Relaxed surfaces of Ti3AlC (Pm-3m)

Miller indices refer to the conventional cell with roughly a = 4.2 Å. A slab's termination, or an adsorbate's site, needn't be the most stable one. Unless it was free, the lattice is the bulk crystal's, which may come from another functional.

A (100) slab (2 Al, 2 C and 6 Ti atoms), relaxed in RPBE with the first 5 atoms held:
10
Lattice="4.2075 0 0 0 4.2075 0 0 0 21.0113" pbc="T T F"
C 2.104 2.104 5.939
Ti 2.104 0 6.258
Ti 0 2.104 6.258
Al 0 0 8.204
Ti 2.104 2.104 8.204
Ti 2.104 0 10.301
Ti 0 2.104 10.301
C 2.104 2.104 10.302
Al 0 0 12.261
Ti 2.104 2.104 12.365

A (100) slab with H added as an adsorbate (4 Al, 4 C, 1 H and 12 Ti atoms), relaxed in RPBE with the first 10 atoms held:
21
Lattice="4.2075 4.2075 0 -4.2075 4.2075 0 0 0 21.0113" pbc="T T F"
Ti -2.104 2.104 6.14
Ti 2.104 2.104 6.14
Al 0 0 6.247
Al 0 4.208 6.247
C -2.104 2.104 8.204
Ti 0 2.104 8.204
C 2.104 2.104 8.204
Ti -2.104 4.208 8.204
Ti 2.104 4.208 8.204
Ti 0 6.311 8.204
Al 0 0 10.243
Ti -2.104 2.104 10.301
Ti 2.104 2.104 10.301
Al 0 4.208 10.315
Ti 0 2.094 12.251
Ti -2.114 4.208 12.251
Ti 2.114 4.208 12.251
Ti 0 6.321 12.251
C -2.104 2.104 12.573
C 2.104 2.104 12.573
H 0 0 12.918

A (100) slab with H added as an adsorbate (4 Al, 4 C, 1 H and 12 Ti atoms), relaxed in RPBE with the first 10 atoms held:
21
Lattice="4.2075 4.2075 0 -4.2075 4.2075 0 0 0 21.0113" pbc="T T F"
C -2.104 2.104 5.939
C 2.104 2.104 5.939
Ti 0 2.104 6.258
Ti -2.104 4.208 6.258
Ti 2.104 4.208 6.258
Ti 0 6.311 6.258
Al 0 0 8.204
Ti -2.104 2.104 8.204
Ti 2.104 2.104 8.204
Al 0 4.208 8.204
Ti 2.082 4.208 10.219
Ti -0.006 2.076 10.309
C 2.093 2.094 10.316
Ti -2.057 4.208 10.335
Ti -0.006 6.339 10.309
C 2.093 6.321 10.316
Al -4.127 4.208 12.196
Al -0.041 4.208 12.278
Ti 2.138 2.398 12.37
Ti 2.138 6.017 12.37
H 2.901 4.208 13.371

A (100) slab with H added as an adsorbate (4 Al, 4 C, 1 H and 12 Ti atoms), relaxed in RPBE with the first 10 atoms held:
21
Lattice="4.2075 4.2075 0 -4.2075 4.2075 0 0 0 21.0113" pbc="T T F"
Ti -2.104 2.104 6.14
Ti 2.104 2.104 6.14
Al 0 0 6.247
Al 0 4.208 6.247
C -2.104 2.104 8.204
Ti 0 2.104 8.204
C 2.104 2.104 8.204
Ti -2.104 4.208 8.204
Ti 2.104 4.208 8.204
Ti 0 6.311 8.204
Ti -2.106 2.106 10.314
Al -4.206 4.206 10.3
Al -0.003 4.211 10.295
Ti -2.103 6.311 10.283
Ti 0.037 2.122 12.189
Ti -2.119 4.229 12.208
Ti 2.086 4.171 12.189
Ti -0.022 6.326 12.208
C 2.104 2.103 12.536
C -2.122 2.122 12.635
H -1.588 1.588 13.51
